Relaxed point defects in Al2BiAs (I-42d)

Each is one defect in a periodic cell, named by the atoms that it adds and removes. Nearby atoms may have rearranged, and its site needn't be the most stable one. Unless it was free, the lattice is the bulk crystal's, which may come from another functional.

S in place of one As atom (Al24As11Bi12S, charge -1), loosely relaxed in r2SCAN:
48
Lattice="3.0114 -9.0343 -5.9771 3.0114 9.0343 -5.9771 9.0343 -3.0114 5.9771" pbc="T T T"
As 9.011 0.034 -8.951
Bi 5.968 -2.96 -8.917
Al 4.595 1.33 -7.474
Al 4.519 -4.735 -7.449
Al 7.488 -1.202 -7.448
S 6.088 0.121 -6.093
As 6.024 -6.017 -5.958
Bi 9.01 -2.982 -5.983
As 12.012 -0.06 -6.016
Bi 3.026 3.044 -5.987
As 6.016 5.991 -5.82
Al 4.693 -7.599 -4.559
Al 7.312 1.492 -4.563
Al 7.331 -4.53 -4.479
Al 13.374 -4.436 -4.542
Al 10.755 -1.505 -4.456
Al 4.696 4.534 -4.372
Al 3.942 -2.261 -3.593
Bi 3.012 -6.043 -3.073
Bi 3.035 0.218 -3.051
Bi 9.049 -6.016 -2.977
As 12.08 -2.993 -2.962
Bi 9 0.006 -2.993
As 6.04 2.983 -2.996
As 6.136 -3.086 -2.92
Al 1.95 -2.025 -1.825
Al 4.347 -4.172 -1.58
Al 7.505 -7.728 -1.465
Al 10.547 -4.268 -1.491
Al 7.521 -1.706 -1.452
Al 4.546 1.756 -1.453
Al 10.553 1.762 -1.536
Al 7.543 4.318 -1.521
Al 10.607 -10.367 -1.434
Bi 0.144 -0.166 -0.183
Bi 5.952 -5.975 -0.073
Bi 12.024 -6.028 -0.022
As 9.033 -3.008 0.01
Bi 5.998 -0.002 0.049
As 9.039 3.025 -0.006
Al 10.272 -7.564 1.421
Al 7.72 -4.544 1.468
Al 10.277 -1.434 1.467
Al 7.752 1.532 1.504
Al 4.289 -1.516 1.584
As 9.042 -6.03 2.924
Bi 6.073 -3.003 3.001
As 9.02 0.03 2.997

S in place of one As atom (Al24As11Bi12S, charge -1), relaxed in HSE06:
48
Lattice="3.0114 -9.0343 -5.9771 3.0114 9.0343 -5.9771 9.0343 -3.0114 5.9771" pbc="T T T"
Bi 5.959 -2.953 -8.915
Al 7.494 -1.197 -7.459
Al 4.608 1.338 -7.481
Al 4.522 -4.737 -7.448
S 6.093 0.119 -6.098
Bi 9.001 -2.972 -5.978
As 12.018 -0.055 -6.015
Bi 3.03 3.038 -5.987
As 6.021 -6.025 -5.949
As 6.014 5.994 -5.818
Al 4.667 -7.605 -4.564
Al 7.326 1.493 -4.572
Al 7.341 -4.537 -4.473
Al 13.386 -4.419 -4.543
Al 10.756 -1.505 -4.458
Al 4.687 4.535 -4.37
Al 3.928 -2.274 -3.595
Bi 3.014 -6.021 -3.081
As 6.007 -8.992 -2.988
Bi 9.052 -6.034 -2.975
As 12.08 -2.993 -2.954
Bi 8.997 -0.004 -3
Bi 3.02 0.221 -3.036
As 6.046 2.983 -3.003
As 6.131 -3.094 -2.916
Al 1.944 -2.026 -1.823
Al 4.348 -4.182 -1.567
Al 7.501 -7.723 -1.456
Al 10.541 -4.278 -1.491
Al 4.548 1.759 -1.453
Al 10.549 1.75 -1.537
Al 7.538 4.328 -1.516
Al 10.612 -10.383 -1.419
Al 7.519 -1.705 -1.45
Bi 0.152 -0.188 -0.203
Bi 5.952 -5.966 -0.072
Bi 12.018 -6.035 -0.037
As 9.037 -3.005 0.013
Bi 5.999 0.003 0.049
As 9.048 3.036 -0.007
Al 10.275 -7.553 1.422
Al 7.714 -4.545 1.463
Al 10.279 -1.426 1.472
Al 7.754 1.533 1.497
Al 4.304 -1.517 1.583
As 9.034 -6.024 2.928
Bi 6.083 -3.011 3.006
As 9.009 0.03 3.005
